Relaxed point defects in InTa7O19 (P-6c2)

Each is one defect in a periodic cell, named by the atoms that it adds and removes. Nearby atoms may have rearranged, and its site needn't be the most stable one. Unless it was free, the lattice is the bulk crystal's, which may come from another functional.

In in place of one O atom (In7O113Ta42, charge +1), loosely relaxed in r2SCAN:
162
Lattice="9.2849 5.3606 0 0 10.7213 0 0 0 20.0114" pbc="T T T"
Ta 0.129 4.003 0.017
Ta 3.163 8.916 0.028
In 6.401 7.116 0.06
In 0.04 10.709 0.065
O 1.944 4.075 0.958
O 8.08 10.532 0.988
O 5.127 4.902 1.114
O 4.907 9.182 1.096
O 5.561 12.576 1.1
O 2.645 7.271 1.151
O 2.198 10.047 1.236
O 7.681 14.428 1.174
O 0.005 3.368 2.247
O 0.035 10.607 2.766
O 6.172 10.665 2.806
O 3.766 2.951 2.948
O 3.156 5.319 2.901
Ta 1.99 3.662 2.985
O 0.771 5.599 3.03
O 4.883 7.127 3.001
O 0.727 8.319 3.038
Ta 8.141 10.452 3.04
O 1.454 1.717 3.119
Ta 5.131 5.231 3.134
O 7.069 5.765 3.071
Ta 2.182 7.053 3.117
O 7.108 8.491 3.096
O 3.852 11.089 3.147
Ta 5.307 12.447 3.104
O 7.733 12.399 3.114
Ta 8.136 14.337 3.097
Ta 8.539 7.047 3.231
Ta 5.096 9.049 3.159
Ta 2.007 10.461 3.176
O 3.135 8.796 3.341
O 6.134 14.244 3.287
O 1.843 3.852 4.896
O 8.072 10.285 4.943
O 4.845 5.092 5.008
O 2.423 6.919 5.006
O 8.677 7.092 5.024
O 5.166 9.295 5.032
O 1.706 10.374 5.045
O 5.528 12.301 5.003
O 8.183 14.658 5
Ta 1.962 3.723 6.829
O 3.08 8.911 6.766
O 6.197 14.266 6.811
O 3.853 3.102 6.878
Ta 5.063 5.184 6.897
O 0.773 5.736 6.914
O 6.938 5.812 6.937
Ta 2.225 7.115 6.9
O 9.273 8.869 6.852
Ta 5.059 9.049 6.927
Ta 8.158 10.523 6.867
Ta 1.995 10.594 6.934
O 7.741 12.448 6.885
Ta 5.34 12.481 6.88
Ta 8.186 14.394 6.88
O 1.589 1.775 6.979
O 4.639 7.117 6.969
Ta 8.4 7.106 7.018
O 0.726 8.356 7.005
O 6.939 8.42 6.999
O 3.867 11.162 6.984
O 3.082 5.325 7.247
O 6.19 10.684 7.22
O 9.282 16.044 7.186
O 1.666 3.882 8.889
O 5.059 4.825 8.901
O 2.572 7.299 8.913
O 4.754 9.271 8.923
O 1.942 10.174 8.906
O 8.162 10.177 8.885
O 5.673 12.653 8.908
O 7.856 14.628 8.903
O 8.73 7.254 8.951
Ta 0.03 3.583 10.016
In 3.113 5.341 9.986
Ta 3.098 8.931 10.023
In 6.202 10.721 10.03
Ta 6.201 14.285 9.992
In 9.283 16.053 10.109
O 0.541 2.02 11.138
O 4.546 3.917 11.11
O 7.304 4.825 11.118
O 1.117 4.866 11.084
O 3.645 7.354 11.108
O 1.456 9.283 11.133
O 7.65 9.299 11.116
O 4.199 10.204 11.121
O 6.731 12.718 11.121
O -0.001 0.032 12.712
O 3.101 5.382 12.712
O 6.188 10.751 12.751
O 5.457 5.87 13.039
O 8.545 11.246 13.029
O 4.591 12.53 13.039
O 2.303 3.129 13.056
Ta 4.184 3.72 13.115
Ta 7.31 5.222 13.134
Ta 1.124 5.257 13.083
O 1.539 7.19 13.054
Ta 3.973 7.159 13.1
O 7.76 7.173 13.095
O 5.432 8.49 13.054
Ta 7.299 9.105 13.133
Ta 4.21 10.601 13.144
O 2.305 11.193 13.107
Ta 7.064 12.536 13.122
O 8.517 13.889 13.097
Ta 0.828 1.813 13.184
Ta 1.129 9.127 13.16
O 0 3.628 13.297
O 6.174 3.596 13.309
O 3.111 8.952 13.302
O 4.094 4.036 15.002
O 1.424 5.188 14.977
O 7.604 5.16 15.021
O 3.774 6.952 14.998
O 1.08 9.438 15.04
O 7.225 9.383 15.012
O 4.458 10.556 15.031
O 6.838 12.325 14.997
O 0.645 1.68 15.093
O 3.173 9.01 16.725
O 9.213 9.062 16.729
O 6.174 14.266 16.664
Ta 1.162 5.264 16.826
Ta 4.205 3.805 16.894
Ta 7.33 5.163 16.904
O 5.395 5.762 16.93
O 1.654 7.231 16.904
Ta 3.92 7.171 16.86
Ta 7.23 9.078 16.904
Ta 1.18 9.202 16.936
Ta 4.165 10.724 16.917
O 8.646 11.392 16.915
Ta 7.145 12.535 16.865
Ta 0.746 1.895 16.994
O 2.227 3.266 16.99
O 7.781 7.152 17.02
O 5.477 8.354 17.019
O 2.234 11.209 17.03
O 4.44 12.599 16.989
O 8.528 13.988 16.97
O 6.174 10.78 17.171
O 3.087 5.42 17.405
O 9.277 5.43 17.488
O 6.7 12.679 18.848
O 4.467 3.857 18.935
O 7.055 4.748 18.866
O 1.009 5.214 18.939
O 1.628 9.139 18.899
O 7.584 9.39 18.888
O 4.25 10.233 18.909
O 0.463 2.45 19.002
O 3.901 7.298 18.99
In 3.239 5.417 19.936
In 6.157 10.774 19.951
Ta 6.143 14.203 20.002

In in place of one O atom (In7O113Ta42, charge +3), loosely relaxed in r2SCAN:
162
Lattice="9.2849 5.3606 0 0 10.7213 0 0 0 20.0114" pbc="T T T"
O 9.224 7.323 0.003
In 0.004 10.453 0.01
In 3.136 5.393 0.103
In 6.095 10.783 0.052
O 1.628 3.916 1.05
O 5.12 4.859 1.073
O 2.592 7.373 1.107
O 4.781 9.212 1.102
O 2.031 10.182 1.068
O 8.269 10.292 1.059
O 5.605 12.648 1.1
O 7.831 14.509 1.056
O 9.253 5.417 2.456
O 3.096 5.353 2.647
O 6.208 10.689 2.724
O 6.931 8.221 2.855
O 3.839 3.168 3.037
O 0.833 8.584 3.047
O 3.734 11.284 2.995
O 7.911 12.56 3.019
O 1.427 1.791 3.068
Ta 1.905 3.763 3.065
O 6.997 5.689 3.101
O 0.843 5.8 3.066
O 4.617 7.07 3.076
Ta 2.32 7.176 3.132
O 9.199 8.923 3.108
Ta 5.177 8.96 3.112
Ta 1.936 10.539 3.091
Ta 8.222 10.704 3.078
Ta 5.216 12.453 3.118
Ta 8.161 14.502 3.104
Ta 5.043 5.095 3.16
O 6.188 14.201 3.223
Ta 8.486 7.09 3.275
O 3.171 8.966 3.27
O 7.937 10.445 4.944
O 1.975 3.983 4.96
O 4.778 5.076 5.015
O 2.479 6.937 4.997
O 5.216 9.318 4.967
O 1.661 10.508 4.975
O 5.531 12.285 4.974
O 8.249 14.747 4.983
O 8.597 6.93 5.056
O 3.082 8.936 6.663
O 9.27 8.901 6.713
O 6.196 14.29 6.703
Ta 8.17 10.568 6.847
O 3.859 3.104 6.926
Ta 1.975 3.726 6.858
Ta 5.065 5.211 6.916
O 0.77 5.792 6.913
Ta 2.239 7.139 6.891
O 4.633 7.146 6.942
Ta 5.051 9.093 6.874
Ta 1.976 10.596 6.874
O 3.872 11.16 6.921
Ta 5.337 12.506 6.875
O 7.752 12.496 6.901
Ta 8.18 14.429 6.88
O 1.584 1.789 6.981
O 6.935 5.824 6.986
Ta 8.382 7.153 7.024
O 0.754 8.434 6.953
O 6.93 8.451 6.982
O 3.086 5.348 7.304
O 6.196 10.713 7.251
O 9.28 16.075 7.292
O 1.621 3.913 8.881
O 5.078 4.811 8.9
O 2.58 7.348 8.892
O 8.707 7.345 8.946
O 4.74 9.268 8.879
O 1.995 10.172 8.882
O 8.193 10.194 8.874
O 5.672 12.69 8.885
O 7.839 14.605 8.887
Ta 0.02 3.63 10.014
In 3.116 5.362 9.969
Ta 3.113 8.93 10.007
In 0.02 10.659 9.965
In 6.198 10.715 9.964
Ta 6.202 14.278 10.019
O 0.607 1.945 11.042
O 4.55 3.934 11.123
O 7.355 4.821 11.103
O 1.176 4.875 11.104
O 3.641 7.305 11.11
O 1.447 9.27 11.106
O 7.635 9.324 11.108
O 4.265 10.185 11.105
O 6.725 12.674 11.112
O 0.029 10.717 12.768
O 6.218 10.727 12.831
O 3.127 5.365 12.85
Ta 0.886 1.782 12.979
O 2.359 3.091 13.03
O 5.499 5.876 13.04
O 7.781 7.159 13.033
O 2.352 11.189 13.05
O 0.046 3.576 13.117
Ta 4.222 3.692 13.12
Ta 1.151 5.222 13.129
Ta 7.345 5.217 13.104
O 1.523 7.144 13.114
Ta 4.023 7.146 13.099
O 5.475 8.494 13.101
Ta 1.139 9.073 13.113
Ta 7.352 9.103 13.125
Ta 4.24 10.567 13.112
O 8.545 11.183 13.073
O 4.648 12.501 13.057
Ta 7.079 12.514 13.112
O 8.543 13.836 13.052
O 3.121 8.925 13.214
O 6.213 3.589 13.255
O 0.635 1.754 14.974
O 4.2 3.963 15.022
O 7.62 5.104 15.023
O 3.808 7.019 15.007
O 1.099 9.397 15.019
O 4.423 10.451 15.014
O 6.86 12.386 15.017
O 1.25 4.969 15.051
O 7.497 9.316 15.058
Ta 0.789 1.776 16.758
O 6.177 3.571 16.778
O 3.125 8.929 16.847
O 2.214 3.149 16.935
Ta 4.178 3.647 16.894
Ta 1.188 5.228 16.923
Ta 7.322 5.219 16.879
O 1.574 7.143 16.904
Ta 3.999 7.144 16.872
O 7.873 7.196 16.868
Ta 1.153 9.126 16.888
Ta 7.325 9.147 16.933
Ta 4.222 10.572 16.891
O 2.228 11.14 16.934
Ta 7.138 12.533 16.875
O 5.566 5.969 17.02
O 5.484 8.522 16.982
O 8.556 11.113 16.966
O 4.436 12.493 17.004
O 8.57 13.856 16.967
O 6.185 10.795 17.108
O 3.173 5.358 17.173
O 9.282 5.413 17.488
O 0.029 3.53 17.625
O 4.506 3.901 18.897
O 7.258 4.803 18.918
O 3.758 7.305 18.933
O 1.421 9.155 18.926
O 4.214 10.229 18.912
O 6.687 12.662 18.86
O 1.276 5.16 18.982
O 7.356 9.387 19.008
Ta 0.028 3.858 19.823
In 6.289 7.151 20.005
Ta 3.101 8.932 19.993
Ta 6.153 14.228 19.988

In in place of one O atom (In7O113Ta42, charge +5), loosely relaxed in r2SCAN:
162
Lattice="9.2849 5.3606 0 0 10.7213 0 0 0 20.0114" pbc="T T T"
Ta 6.193 14.278 0.031
In 9.274 16.066 0.042
O 1.664 3.941 1.102
O 5.017 4.801 1.146
O 2.567 7.306 1.135
O 8.771 7.298 1.109
O 1.938 10.164 1.133
O 8.114 10.186 1.092
O 5.656 12.693 1.125
O 7.806 14.652 1.143
O 4.709 9.251 1.152
O 9.252 5.346 2.837
O 6.166 10.697 2.802
O 3.063 5.343 2.926
O 1.522 1.749 3.135
O 3.804 3.042 3.071
Ta 1.965 3.685 3.075
Ta 5.057 5.225 3.15
O 0.716 5.843 3.068
O 6.945 5.802 3.109
Ta 2.196 7.139 3.11
O 4.657 7.138 3.069
O 6.926 8.447 3.106
O 0.725 8.463 3.099
Ta 5.05 9.066 3.139
Ta 1.954 10.538 3.12
Ta 8.147 10.571 3.104
O 3.832 11.141 3.084
Ta 5.302 12.483 3.136
O 7.711 12.499 3.109
Ta 8.413 7.141 3.156
O 9.264 8.924 3.166
Ta 8.123 14.444 3.175
O 6.142 3.558 3.328
O 3.07 8.902 3.292
O 1.805 3.943 5.018
O 5.518 12.262 5.034
O 4.815 5.141 5.084
O 2.424 7.08 5.105
O 8.569 7.094 5.103
O 4.995 9.252 5.112
O 1.725 10.348 5.072
O 7.991 10.362 5.062
O 8.145 14.713 5.09
O 3.606 2.857 6.84
O 6.06 3.517 6.821
Ta 1.883 3.706 6.842
O 1.316 1.708 6.896
Ta 5.106 5.283 6.939
Ta 2.248 7.066 6.946
Ta 1.833 10.47 6.916
Ta 8.098 10.534 6.912
O 3.794 10.974 6.859
Ta 5.129 12.487 6.865
Ta 8.099 14.34 6.944
O 0.793 5.711 7.014
O 6.908 5.882 7.037
Ta 8.426 7.115 6.982
O 4.537 7.192 7.02
O 0.798 8.506 7.006
O 6.945 8.558 7.041
Ta 5.011 9.145 6.969
O 7.861 12.454 6.972
O 3.102 5.245 7.327
O 9.246 8.932 7.413
O 6.143 10.787 7.384
O 9.173 15.986 7.527
O 3.012 8.889 7.55
O 7.546 14.375 8.889
O 1.942 3.484 9.027
O 5.067 4.877 9.023
O 5.059 12.624 8.986
O 2.469 7.093 9.106
O 8.657 7.237 9.103
O 8.09 10.363 9.08
O 2.114 10.701 9.064
O 4.833 9.373 9.171
Ta 3.018 8.869 9.821
Ta 9.234 8.963 9.81
In 3.053 5.174 9.927
In 6.137 10.926 9.868
In 3.064 1.779 10.034
In 0.119 0.098 10.105
Ta 6.229 3.712 10.206
O 6.789 12.694 10.927
O 4.172 3.515 10.983
O 7.465 5.027 11.024
O 1.382 9.217 10.993
O 1.071 1.837 11.102
O 1.155 4.749 11.079
O 3.743 7.717 11.175
O 7.993 8.927 11.2
O 3.822 10.774 11.198
O 6.326 10.672 12.321
O 6.122 3.695 12.66
O 3.199 5.308 12.663
O 0.162 10.74 12.781
O 1.609 7.15 12.897
Ta 1.152 5.299 13.029
O 5.575 6.101 12.998
Ta 4.462 10.446 13.05
O 8.524 11.175 12.995
Ta 7.004 12.525 13.022
O 8.434 13.856 12.96
O 2.511 2.656 13.124
Ta 4.159 3.572 13.122
Ta 7.335 5.294 13.113
Ta 4.006 7.199 13.056
O 7.897 7.2 13.127
O 5.427 8.657 13.084
Ta 1.03 8.97 13.096
Ta 7.435 9.171 13.093
O 4.899 12.419 13.11
Ta 0.749 1.855 13.165
O 2.997 9.207 13.193
O 0.128 3.63 13.41
O 4.33 3.998 14.915
O 7.491 5.057 14.936
O 1.492 5.174 14.894
O 3.712 7.113 14.915
O 7.245 9.43 14.942
O 6.912 12.438 14.901
O 0.96 1.439 14.965
O 0.998 9.154 14.958
O 4.381 10.615 14.953
O 0.032 3.479 16.565
O 3.037 9.007 16.736
O 6.278 14.328 16.728
O 2.386 3.206 16.83
Ta 1.154 5.115 16.809
Ta 3.908 7.199 16.845
Ta 1.024 1.754 16.918
Ta 4.307 3.79 16.882
Ta 7.308 5.292 16.924
O 5.385 5.818 16.869
O 1.578 7.082 16.902
O 7.594 7.175 16.934
O 5.381 8.543 16.861
Ta 1.039 8.953 16.915
Ta 7.341 9.102 16.869
Ta 4.261 10.576 16.873
O 8.517 11.083 16.853
Ta 7.025 12.483 16.877
O 4.759 12.551 16.898
O 0.034 10.714 17.038
O 8.552 13.677 17.08
O 3.12 5.381 17.218
O 2.513 11.367 17.164
O 6.209 10.717 17.285
O 1.125 4.757 18.836
O 0.522 1.955 18.853
O 4.58 3.947 18.872
O 7.35 4.858 18.876
O 3.601 7.353 18.875
O 7.685 9.245 18.855
O 1.416 9.298 18.884
O 4.254 10.169 18.928
O 6.715 12.701 18.903
In 3.092 5.362 19.956
Ta 3.101 8.937 19.999
Ta 9.274 8.912 20.002
In 6.177 10.729 20.008

In in place of one O atom (In7O113Ta42, charge +2, atomic moments summing to 0.8 μB), loosely relaxed in r2SCAN:
162
Lattice="9.2849 5.3606 0 0 10.7213 0 0 0 20.0114" pbc="T T T"
Ta 0.119 3.958 0.043
Ta 3.167 8.916 0.026
In 6.37 7.142 0.058
O 1.951 4.068 0.967
O 8.079 10.523 0.986
O 5.139 4.923 1.103
O 2.636 7.285 1.142
O 4.888 9.181 1.082
O 5.579 12.602 1.087
O 7.777 14.451 1.113
O 2.133 10.08 1.173
O 0.012 3.386 2.256
O 0.022 10.679 2.614
O 6.168 10.684 2.782
O 3.155 5.343 2.895
O 3.766 2.958 2.955
Ta 2 3.673 2.996
O 0.762 5.643 3.017
O 4.894 7.15 2.993
O 0.73 8.389 3.034
Ta 8.14 10.49 3.037
Ta 5.128 5.259 3.135
O 7.079 5.774 3.097
Ta 2.17 7.074 3.114
O 7.108 8.513 3.1
Ta 1.988 10.487 3.146
O 3.845 11.096 3.093
O 7.727 12.437 3.103
Ta 5.31 12.462 3.108
Ta 8.138 14.389 3.101
O 1.451 1.738 3.153
O 6.141 3.545 3.211
Ta 5.088 9.076 3.162
Ta 8.53 7.083 3.253
O 3.124 8.821 3.293
O 1.842 3.884 4.9
O 8.071 10.305 4.937
O 4.857 5.093 5
O 2.425 6.944 4.992
O 8.678 7.09 5.042
O 5.15 9.316 5.024
O 1.694 10.394 5.013
O 5.524 12.325 4.99
O 8.196 14.694 4.985
O 3.077 8.922 6.749
Ta 1.961 3.731 6.834
O 6.2 14.274 6.785
O 3.856 3.113 6.882
Ta 5.061 5.19 6.898
O 0.773 5.748 6.912
Ta 2.225 7.124 6.893
O 9.271 8.878 6.853
Ta 5.056 9.058 6.926
Ta 8.159 10.532 6.866
Ta 1.99 10.601 6.914
Ta 5.338 12.491 6.883
O 7.741 12.46 6.878
Ta 8.184 14.402 6.885
O 1.593 1.783 6.977
O 6.935 5.82 6.959
O 4.636 7.126 6.957
Ta 8.394 7.115 7.03
O 0.725 8.368 6.991
O 6.935 8.431 6.994
O 3.866 11.17 6.968
O 3.082 5.335 7.237
O 6.189 10.693 7.205
O 9.282 16.053 7.18
O 1.664 3.899 8.892
O 5.056 4.821 8.9
O 2.574 7.31 8.904
O 4.753 9.28 8.915
O 1.944 10.178 8.895
O 8.157 10.18 8.889
O 5.677 12.662 8.899
O 7.855 14.63 8.895
O 8.737 7.26 8.96
Ta 0.03 3.589 10.024
In 3.107 5.344 9.987
Ta 3.097 8.934 10.01
In 6.208 10.72 10.032
Ta 6.199 14.286 9.993
In 0.005 10.699 10.102
O 4.548 3.916 11.115
O 7.31 4.822 11.118
O 1.12 4.86 11.101
O 3.636 7.349 11.107
O 1.457 9.284 11.128
O 7.656 9.3 11.128
O 4.204 10.197 11.123
O 6.724 12.713 11.122
O 0.543 2.022 11.151
O 0.001 0.026 12.718
O 3.103 5.376 12.731
O 6.19 10.745 12.764
O 5.463 5.87 13.037
O 8.543 11.235 13.044
O 4.594 12.522 13.042
O 2.306 3.118 13.07
Ta 4.184 3.709 13.111
Ta 1.125 5.249 13.098
Ta 7.312 5.218 13.129
O 1.534 7.181 13.064
Ta 3.978 7.155 13.092
O 7.764 7.168 13.106
O 5.435 8.488 13.061
Ta 1.13 9.116 13.141
Ta 7.304 9.102 13.143
Ta 4.211 10.591 13.14
O 2.307 11.188 13.111
Ta 7.063 12.531 13.123
O 8.518 13.881 13.089
Ta 0.829 1.805 13.189
O 0.005 3.619 13.316
O 6.175 3.593 13.318
O 3.11 8.943 13.301
O 4.098 4.023 15.012
O 7.616 5.149 15.023
O 1.421 5.16 15
O 3.781 6.95 15
O 1.082 9.433 15.033
O 7.242 9.374 15.03
O 4.451 10.535 15.035
O 6.834 12.325 15.003
O 0.65 1.668 15.119
O 6.176 14.255 16.696
Ta 1.163 5.244 16.848
O 3.175 8.993 16.77
O 9.215 9.04 16.803
Ta 4.204 3.792 16.89
Ta 7.331 5.15 16.894
O 5.403 5.747 16.945
O 1.664 7.216 16.911
Ta 3.92 7.15 16.857
Ta 7.225 9.058 16.915
Ta 1.187 9.184 16.908
Ta 4.167 10.718 16.913
O 8.654 11.381 16.926
Ta 7.155 12.521 16.865
Ta 0.743 1.871 17.006
O 2.223 3.242 17.034
O 7.789 7.13 17.018
O 5.479 8.332 17.024
O 2.228 11.183 17.033
O 4.43 12.589 16.993
O 8.534 13.976 16.954
O 6.176 10.77 17.183
O 3.091 5.404 17.426
O 9.282 5.403 17.534
O 6.705 12.684 18.848
O 4.505 3.86 18.938
O 7.139 4.757 18.9
O 1.551 9.105 18.926
O 7.563 9.355 18.907
O 4.239 10.229 18.911
O 1.007 5.161 18.951
O 3.914 7.298 19.002
O 0.415 2.337 19.115
In 3.229 5.414 19.942
In 6.165 10.779 19.945
In 0.009 10.4 19.977
Ta 6.133 14.2 20.005

In in place of one O atom (In7O113Ta42, charge +4, atomic moments summing to 0.8 μB), loosely relaxed in r2SCAN:
162
Lattice="9.2849 5.3606 0 0 10.7213 0 0 0 20.0114" pbc="T T T"
In 6.098 10.789 0.047
In 9.25 15.833 -0.001
In 3.139 5.391 0.107
O 9.133 7.3 0.092
O 1.618 3.853 1.027
O 5.153 4.963 1.047
O 8.247 10.344 0.983
O 7.845 14.5 1.024
O 2.577 7.389 1.064
O 4.855 9.103 1.051
O 2.097 10.223 1.063
O 5.579 12.672 1.092
O 9.27 5.408 2.428
O 3.09 5.348 2.584
O 6.204 10.683 2.694
O 6.925 8.172 2.768
O 3.847 3.196 3.033
O 0.852 5.786 3.033
O 0.849 8.591 3.029
O 9.176 8.929 3.035
O 3.721 11.315 3.003
O 7.924 12.568 3.005
O 1.416 1.798 3.073
Ta 1.892 3.771 3.069
O 7.015 5.669 3.096
O 4.597 7.053 3.09
Ta 2.33 7.181 3.111
Ta 5.201 8.925 3.092
Ta 1.939 10.542 3.099
Ta 8.221 10.722 3.067
Ta 5.209 12.451 3.111
Ta 8.166 14.513 3.098
Ta 5.036 5.082 3.156
Ta 8.494 7.083 3.238
O 3.193 8.975 3.211
O 6.194 14.199 3.171
O 1.963 3.983 4.949
O 5.243 9.289 4.945
O 7.954 10.454 4.922
O 4.795 5.074 5.009
O 2.463 6.952 4.973
O 8.588 6.959 5.029
O 1.67 10.498 4.97
O 5.547 12.301 4.963
O 8.252 14.73 4.973
O 3.092 8.934 6.652
O 9.282 8.908 6.713
O 6.201 14.295 6.712
Ta 8.176 10.567 6.844
O 3.857 3.09 6.918
Ta 1.985 3.723 6.861
Ta 5.079 5.223 6.918
O 0.772 5.801 6.907
Ta 2.242 7.139 6.881
O 4.647 7.151 6.938
Ta 5.064 9.095 6.86
Ta 1.985 10.59 6.875
O 3.879 11.156 6.906
Ta 5.343 12.508 6.868
O 7.759 12.497 6.897
Ta 8.186 14.427 6.88
O 1.581 1.786 6.968
O 6.945 5.834 6.979
Ta 8.4 7.154 7.005
O 0.764 8.441 6.955
O 6.947 8.465 6.979
O 6.202 10.717 7.228
O 3.094 5.35 7.261
O 0.001 10.714 7.266
O 1.637 3.925 8.878
O 5.066 4.807 8.9
O 2.589 7.343 8.883
O 8.728 7.346 8.935
O 4.743 9.277 8.872
O 1.995 10.173 8.879
O 8.194 10.198 8.871
O 5.682 12.684 8.884
O 7.845 14.62 8.889
Ta 0.023 3.628 10.004
In 3.113 5.353 9.988
Ta 3.116 8.93 9.989
In 0.018 10.664 9.973
In 6.198 10.717 9.963
Ta 6.202 14.275 10.014
O 0.599 1.944 11.054
O 4.565 3.93 11.138
O 7.353 4.81 11.117
O 1.171 4.853 11.12
O 3.641 7.302 11.107
O 1.455 9.271 11.111
O 7.643 9.318 11.109
O 4.266 10.176 11.11
O 6.721 12.678 11.125
O 0.035 10.71 12.794
O 6.216 10.72 12.839
O 3.124 5.361 12.857
Ta 0.895 1.779 12.985
O 7.771 7.15 13.035
O 2.365 11.198 13.048
O 2.362 3.097 13.053
Ta 4.233 3.698 13.137
Ta 7.346 5.212 13.106
O 5.488 5.855 13.057
O 1.521 7.132 13.108
Ta 4.021 7.145 13.076
O 5.475 8.481 13.088
Ta 1.139 9.056 13.107
Ta 7.352 9.094 13.111
Ta 4.238 10.566 13.108
O 8.541 11.168 13.093
O 4.657 12.501 13.075
Ta 7.075 12.506 13.118
O 8.544 13.824 13.062
O 0.043 3.564 13.151
Ta 1.152 5.206 13.153
O 3.121 8.922 13.226
O 6.22 14.305 13.305
O 0.649 1.745 14.986
O 4.189 3.964 15.047
O 7.635 5.11 15.033
O 3.788 7.03 15.003
O 1.115 9.367 15.035
O 4.417 10.432 15.027
O 6.857 12.368 15.04
O 1.237 4.974 15.086
O 7.479 9.31 15.064
Ta 0.793 1.771 16.769
O 6.166 3.599 16.815
Ta 4.007 7.138 16.841
Ta 4.16 3.628 16.911
Ta 7.331 5.231 16.877
O 1.542 7.142 16.941
O 7.89 7.206 16.861
O 5.464 8.565 16.929
Ta 1.14 9.126 16.897
Ta 7.336 9.164 16.921
Ta 4.233 10.545 16.894
O 2.228 11.127 16.938
Ta 7.105 12.548 16.889
O 2.201 3.143 16.972
Ta 1.179 5.237 16.962
O 5.589 6.02 16.998
O 3.115 8.907 16.97
O 8.523 11.083 17.012
O 4.465 12.479 16.994
O 8.548 13.87 16.995
O 3.177 5.366 17.193
O 6.19 10.794 17.211
O 9.279 5.414 17.528
O 0.012 3.532 17.694
O 4.492 3.896 18.912
O 4.208 10.259 18.945
O 6.701 12.709 18.882
O 7.179 4.987 18.969
O 1.283 5.158 19.011
O 3.982 7.266 18.991
O 1.389 9.141 18.958
O 7.202 9.14 19.077
In 6.124 7.265 19.806
Ta 0.032 3.83 19.865
Ta 3.071 8.972 19.997
Ta 6.148 14.254 20.008

In in place of one Ta atom (In7O114Ta41, charge -4), loosely relaxed in r2SCAN:
162
Lattice="9.2849 5.3606 0 0 10.7213 0 0 0 20.0114" pbc="T T T"
Ta 0.02 3.565 0.013
In 3.092 5.366 0.021
In 6.209 10.728 0.052
In 9.247 15.958 0.162
O 8.705 7.266 0.863
O 1.708 3.911 1.042
O 8.168 10.236 1.05
O 5.071 4.825 1.08
O 2.534 7.346 1.095
O 4.75 9.19 1.088
O 2.106 10.19 1.109
O 5.573 12.721 1.085
O 7.789 14.466 1.093
O 0.054 10.643 2.535
O 6.162 10.733 2.571
O 3.082 5.381 2.674
O 1.757 1.783 2.999
O 3.913 3.15 3.023
O 6.957 5.586 2.974
O 0.719 5.777 3.027
O 4.786 7.148 3.046
In 8.321 7.104 3.008
O 0.04 3.533 3.139
Ta 1.99 3.729 3.09
Ta 5.058 5.178 3.129
Ta 2.137 7.13 3.101
O 0.668 8.366 3.059
O 6.951 8.669 3.121
Ta 5.051 9.104 3.125
Ta 8.113 10.476 3.121
Ta 1.992 10.612 3.114
O 3.917 11.106 3.087
Ta 5.379 12.483 3.141
O 7.642 12.478 3.079
Ta 8.12 14.46 3.123
O 3.045 8.895 3.279
O 6.161 14.25 3.421
O 2.055 3.987 4.969
O 4.765 5.172 5.003
O 2.414 6.915 4.974
O 5.09 9.399 5.019
O 1.675 10.504 4.988
O 7.911 10.482 5.014
O 5.518 12.245 5.028
O 8.278 14.724 5.007
O 8.589 6.895 5.055
O 6.201 3.597 6.616
O 3.036 8.934 6.649
O 0.019 3.543 6.689
Ta 8.404 7.131 6.82
O 1.614 1.789 6.944
O 3.877 3.12 6.916
Ta 1.98 3.736 6.872
Ta 5.068 5.226 6.891
O 0.763 5.782 6.905
Ta 2.23 7.132 6.866
O 4.615 7.168 6.91
Ta 5.04 9.111 6.902
Ta 8.153 10.533 6.918
Ta 1.969 10.595 6.884
Ta 5.353 12.521 6.917
Ta 8.173 14.434 6.89
O 6.906 5.848 7.01
O 0.721 8.402 6.964
O 6.944 8.519 6.97
O 3.873 11.159 6.999
O 7.708 12.494 6.988
O 3.087 5.36 7.221
O 9.279 16.072 7.234
O 6.177 10.723 7.372
O 4.492 9.122 8.828
O 8.412 10.084 8.842
O 5.645 12.988 8.836
O 1.784 3.864 8.9
O 5.026 4.97 8.919
O 2.445 7.243 8.906
O 8.811 7.29 8.922
O 1.908 10.177 8.885
O 7.845 14.691 8.896
Ta 0.084 3.509 9.989
Ta 6.192 3.681 10.01
In 3.08 5.359 9.985
In 9.278 5.385 10.005
Ta 2.999 8.885 9.993
In 6.197 10.717 10.001
O 0.659 1.884 11.141
O 4.518 3.99 11.15
O 1.209 4.804 11.144
O 7.348 4.979 11.132
O 3.577 7.286 11.136
O 1.295 9.249 11.122
O 7.887 9.13 11.196
O 3.958 10.061 11.189
O 6.734 12.985 11.196
O 6.191 10.733 12.658
O 0.004 0.007 12.847
O 3.106 5.374 12.859
O 1.452 7.161 13.028
O 5.42 8.535 13.029
O 8.485 11.172 13.047
Ta 0.873 1.782 13.139
O 2.377 3.057 13.082
Ta 4.199 3.707 13.123
Ta 1.113 5.245 13.121
Ta 7.328 5.232 13.147
O 5.484 5.922 13.066
Ta 3.988 7.152 13.112
O 7.758 7.178 13.118
Ta 1.104 9.088 13.129
Ta 7.35 9.117 13.101
Ta 4.221 10.528 13.091
O 2.344 11.159 13.108
O 4.674 12.494 13.057
Ta 7.007 12.533 13.103
O 8.49 13.86 13.135
O 6.174 3.631 13.345
O 0.058 3.589 13.378
O 3.072 8.898 13.351
O 0.644 1.568 15.024
O 4.199 4.037 15.011
O 1.421 5.19 15.001
O 3.763 7.001 15.024
O 7.249 9.399 14.995
O 4.46 10.442 15.011
O 6.804 12.358 15.011
O 7.574 5.148 15.06
O 1.071 9.353 15.054
O 0.021 3.609 16.644
O 6.191 3.599 16.798
Ta 0.878 1.798 16.906
O 2.354 3.115 16.878
Ta 4.199 3.723 16.886
Ta 1.12 5.243 16.893
Ta 7.335 5.229 16.939
Ta 3.984 7.147 16.899
O 5.435 8.499 16.938
O 3.098 8.937 16.878
Ta 1.106 9.104 16.925
Ta 7.334 9.102 16.885
Ta 4.237 10.566 16.886
O 8.525 11.22 16.932
O 4.639 12.511 16.944
Ta 7.036 12.518 16.891
O 5.471 5.876 17.007
O 1.51 7.177 16.976
O 7.752 7.175 16.988
O 2.35 11.187 16.969
O 8.505 13.865 16.99
O 3.107 5.378 17.215
O 6.201 10.732 17.237
O 0.012 0.027 17.341
O 0.668 2.166 18.808
O 4.487 3.916 18.887
O 1.131 4.891 18.87
O 3.648 7.282 18.922
O 7.669 9.306 18.859
O 4.268 10.216 18.924
O 6.699 12.66 18.902
O 7.316 4.833 18.951
O 1.384 9.278 18.974
Ta 6.146 3.55 20.009
Ta 3.124 8.928 20.003
